Relaxed structures: amorphous SiO2/HfO2 with an oxide layer of 50% Pb and 50% Zr

Each slab has the added oxide between SiO2 below and HfO2 above. Learned potentials melted, quenched and relaxed it. DFT then relaxed only its middle, for up to 12 steps.

A slab (Hf24O108Pb4Si24Zr4), relaxed in r2SCAN:
164
Lattice="10.5 0 0 0 10.5 0 0 0 29" pbc="T T F"
O 7.371 4.934 5.12
O 4.651 5.591 5.093
O 2.756 3.813 5.329
O 6.246 7.569 5.307
O 1.428 1.684 5.368
O 9.384 2.866 5.362
O 9.777 0.232 5.632
Si 6.162 5.963 5.61
O 4.251 1.66 5.794
Si 10.389 1.69 5.936
Si 8.045 3.649 5.949
Si 3.29 5.213 5.911
O 2.093 6.323 5.923
O 6.211 10.37 5.933
Si 2.782 2.344 6.016
O 6.855 2.518 5.972
O 8.3 8.687 6.08
O 0.492 8.458 6.271
Si 6.706 8.83 6.253
Si 5.757 1.38 6.408
Si 9.676 9.382 6.516
Si 1.117 7.121 6.962
O 6.214 5.723 7.215
O 8.59 4.231 7.389
O 3.717 4.89 7.441
O 10.267 6.33 7.448
O 10.495 1.789 7.568
O 2.528 2.356 7.635
O 6.161 8.542 7.75
O 5.701 1.542 8.02
O 9.468 9.701 8.086
Si 9.78 4.975 8.214
Si 5.046 5.304 8.247
O 2.06 7.514 8.233
O 0.676 4.146 8.252
Si 1.121 2.605 8.409
O 5.611 4.043 9.085
Si 5.998 7.738 9.134
O 4.787 6.627 9.157
Si 6.012 2.481 9.296
O 7.297 6.814 9.299
Si 9.795 9.45 9.65
O 7.579 2.29 9.707
O 9.395 5.375 9.716
Si 2.019 8.152 9.753
O 0.889 9.345 9.813
O 1.155 2.151 9.953
O 3.355 9.031 10.136
Si 8.531 6.628 10.274
O 9.299 8.033 10.296
O 9.026 0.113 10.463
O 5.101 2.001 10.532
O 5.848 8.655 10.459
O 1.884 6.938 10.76
Si 8.322 1.501 10.935
Si 4.49 9.059 11.275
Si 0.681 2.36 11.518
O 9.526 2.408 11.523
O 8.142 6.128 11.725
O 7.126 1.176 12.015
Si 5.481 1.386 11.984
O 1.301 3.73 12.116
O 4.741 10.44 12.06
Pb 4.508 5.385 12.23
Pb 0.601 5.939 12.228
O 1.156 1.1 12.447
O 4.17 7.97 12.468
O 4.944 2.373 13.129
O 7.103 4.053 13.145
Si 7.68 5.567 13.162
O 2.567 6.208 13.434
O 6.399 6.537 13.502
Si 3.079 7.727 13.701
O 1.977 8.866 13.783
O 8.931 5.692 14.174
Zr 1.294 0.258 14.252
Pb 2.397 3.435 14.461
O 4.634 4.814 14.463
Zr 5.981 3.299 14.7
O 3.025 0.808 15.027
O 0.379 1.982 15.019
O 3.958 7.656 15.122
O 6.111 1.341 15.444
Hf 5.736 6.384 15.439
O 10.365 9.765 15.494
O 6.901 4.769 15.845
Pb 8.047 10.168 15.926
O 7.329 7.371 16.082
Zr 8.771 5.946 16.18
O 10.354 7.178 16.153
Hf 4.455 1.059 16.405
O 4.303 3.069 16.392
Si 0.087 8.667 16.697
O 1.733 3.788 16.802
Hf 0.174 2.493 16.909
Hf 3.361 7.891 17.14
O 9.323 4.131 17.175
O 4.642 9.554 17.169
O 8.978 1.212 17.328
O 4.773 6.273 17.3
O 1.598 8.785 17.284
O 1.614 1.169 17.547
O 2.276 6.184 17.712
Hf 3.387 4.333 17.833
O 9.329 9.008 17.772
O 5.422 1.155 18.327
O 8.808 6.317 18.356
O 5.391 4.25 18.611
O 10.318 2.686 19.143
O 3.94 7.973 19.134
Zr 5.283 9.647 19.133
O 3.31 2.811 19.232
Hf 8.987 4.391 19.155
O 6.597 7.991 19.203
Hf 8.918 1.133 19.317
Hf 5.438 6.26 19.334
Hf 1.928 1.267 19.432
Hf 8.77 7.927 19.415
O 7.605 2.764 19.502
Hf 1.611 6.668 19.533
Hf 5.563 2.613 19.616
O 0.2 7.958 19.795
O 3.549 0.073 19.932
O 0.25 5.233 19.925
O 3.539 5.485 19.901
O 7.258 10.425 19.889
O 0.149 0.232 19.955
O 7.185 5.351 20.014
O 1.896 1.395 21.564
O 5.39 1.393 21.558
O 8.899 1.397 21.556
O 1.896 6.644 21.561
O 5.393 6.644 21.561
O 8.897 6.647 21.558
O 5.391 4.123 21.75
O 1.894 4.122 21.754
O 8.893 4.125 21.751
O 1.896 9.37 21.752
O 5.392 9.373 21.756
O 8.896 9.376 21.753
Hf 0.143 5.241 22.044
Hf 3.642 5.242 22.046
Hf 7.143 5.242 22.044
Hf 0.147 10.493 22.045
Hf 3.644 10.491 22.05
Hf 7.144 10.49 22.044
Hf 1.893 2.657 23.146
Hf 5.392 2.656 23.14
Hf 8.893 2.655 23.139
Hf 1.894 7.906 23.144
Hf 5.394 7.905 23.145
Hf 8.895 7.908 23.141
O 0.144 1.367 23.516
O 3.645 1.368 23.518
O 7.145 1.367 23.509
O 0.144 6.618 23.512
O 3.643 6.617 23.516
O 7.145 6.617 23.513
O 0.141 3.808 23.57
O 3.644 3.809 23.572
O 7.141 3.806 23.566
O 0.144 9.06 23.57
O 3.642 9.058 23.576
O 7.144 9.058 23.569

A slab (Hf24O108Pb4Si24Zr4), relaxed in r2SCAN:
164
Lattice="10.5 0 0 0 10.5 0 0 0 30" pbc="T T F"
O 0.847 8.879 5.449
O 0.932 1.259 5.664
O 0.265 6.257 5.776
O 2.784 7.264 5.791
Si 1.23 7.497 6.219
Si 0.783 10.255 6.3
O 1.045 3.868 6.369
O 8.918 4.305 6.438
O 5.348 8.243 6.401
O 4.71 5.647 6.529
Si 4.135 7.156 6.648
Si 10.377 4.962 6.682
Si 1.398 2.364 6.793
O 9.794 10.191 6.896
O 8.168 1.87 7.019
O 2.973 2.084 7.095
O 4.761 0.127 7.185
O 6.418 3.913 7.216
O 2.071 10.156 7.318
Si 7.937 3.423 7.393
O 7.31 9.97 7.401
Si 5.804 9.42 7.469
Si 8.584 0.428 7.643
Si 3.33 0.616 7.724
Si 5.347 4.935 7.844
O 1.03 7.616 7.848
O 0.608 2.029 8.174
O 10.328 5.417 8.245
O 3.703 7.353 8.207
O 4.253 4.157 8.754
O 5.888 6.121 8.866
O 8.192 3.64 8.966
Si 0.256 6.779 9.013
O 5.713 8.797 8.973
O 9.165 0.664 9.165
O 3.46 0.611 9.332
Si 4.938 7.411 9.263
O 9.487 7.503 9.66
Si 0.889 2.172 9.769
Si 8.699 2.25 9.872
O 2.135 3.143 9.933
Si 3.556 3.832 10.15
O 1.373 6.75 10.182
O 1.153 0.748 10.466
O 10.091 2.786 10.485
Si 2.645 0.192 10.666
O 2.657 9.091 10.692
O 3.236 5.187 10.901
O 4.766 7.239 10.889
O 7.65 2.044 11.073
O 4.493 2.956 11.117
Si 1.694 7.924 11.252
Si 9.346 7.884 11.274
O 8.111 8.858 11.356
O 0.309 8.551 11.752
Si 3.885 6.239 11.902
O 3.253 0.839 12.019
O 9.332 6.531 12.151
Pb 6.197 9.187 12.211
Si 4.273 2.042 12.442
O 2.626 7.175 12.376
O 5.693 1.288 12.607
Si 7.223 1.817 12.628
Pb 7.476 5.557 12.733
O 4.606 5.527 13.113
O 7.974 0.543 13.293
O 7.311 3.105 13.574
O 6.807 7.536 13.656
O 3.906 2.825 13.796
Pb 0.867 6.268 14.09
O 1.835 8.412 14.679
Si 8.546 0.602 14.846
O 9.376 1.983 15.001
O 4.894 8.798 15.028
Zr 4.305 4.549 15.051
O 8.493 5.165 15.111
Si 6.087 7.666 15.089
O 9.357 9.784 15.102
O 2.754 5.865 15.393
O 5.179 6.374 15.537
Zr 7.942 3.251 15.576
O 7.264 0.94 15.86
O 10.01 7.212 15.901
Hf 3.438 7.665 15.942
Hf 0.489 9.079 15.969
Pb 3.528 1.356 16.089
O 6.009 3.882 16.118
O 2.934 3.508 16.313
O 0.187 4.721 16.343
Si 9.432 5.777 16.343
O 7.109 7.872 16.291
O 1.452 0.382 16.45
O 1.853 8.038 17.102
O 8.054 2.772 17.666
O 8.573 5.609 17.721
Zr 1.53 4.113 17.762
Hf 6.936 0.857 17.923
O 4.255 7.713 17.936
O 7.939 9.637 18.039
O 0.186 2.601 18.214
Zr 6.548 8.031 18.173
O 10.493 9.454 18.198
O 5.466 9.947 18.195
Hf 1.134 0.764 18.419
O 5.55 2.444 18.359
Hf 6.669 4.203 18.381
O 5.949 6.011 18.394
O 2.697 2.046 18.527
O 0.665 6.056 18.593
O 3.098 4.655 19.016
Hf 1.434 7.934 18.994
O 2.377 9.893 19.194
O 8.107 7.658 19.551
O 8.008 0.984 19.683
Hf 9.286 2.648 19.732
Hf 9.406 5.963 19.689
Hf 4.308 6.168 19.659
Hf 4.206 9.438 19.749
Hf 9.068 9.53 19.701
Hf 4.145 2.645 19.758
O 8.042 4.291 19.855
O 0.011 0.794 20.183
O 5.343 4.298 20.203
O 2.936 7.586 20.172
O 5.497 7.896 20.241
O 4.866 0.82 20.31
O 0.039 4.242 20.28
O 10.421 7.876 20.311
O 4.103 2.563 21.888
O 9.35 2.562 21.884
O 4.098 6.055 21.89
O 9.347 6.055 21.892
O 4.101 9.554 21.891
O 9.35 9.552 21.89
O 1.376 2.558 22.084
O 6.627 2.557 22.08
O 1.373 6.057 22.093
O 6.624 6.056 22.087
O 1.375 9.554 22.087
O 6.625 9.555 22.084
Hf 0.264 0.806 22.371
Hf 5.513 0.807 22.373
Hf 0.26 4.306 22.377
Hf 5.51 4.306 22.372
Hf 0.261 7.806 22.38
Hf 5.51 7.804 22.374
Hf 2.848 2.557 23.472
Hf 8.098 2.557 23.468
Hf 2.847 6.055 23.477
Hf 8.095 6.055 23.475
Hf 2.846 9.555 23.475
Hf 8.096 9.554 23.473
O 4.141 0.808 23.843
O 9.389 0.809 23.838
O 4.139 4.306 23.846
O 9.389 4.305 23.848
O 4.138 7.805 23.845
O 9.388 7.806 23.85
O 1.7 0.807 23.898
O 6.95 0.808 23.898
O 1.698 4.304 23.904
O 6.948 4.305 23.898
O 1.698 7.808 23.907
O 6.947 7.806 23.9
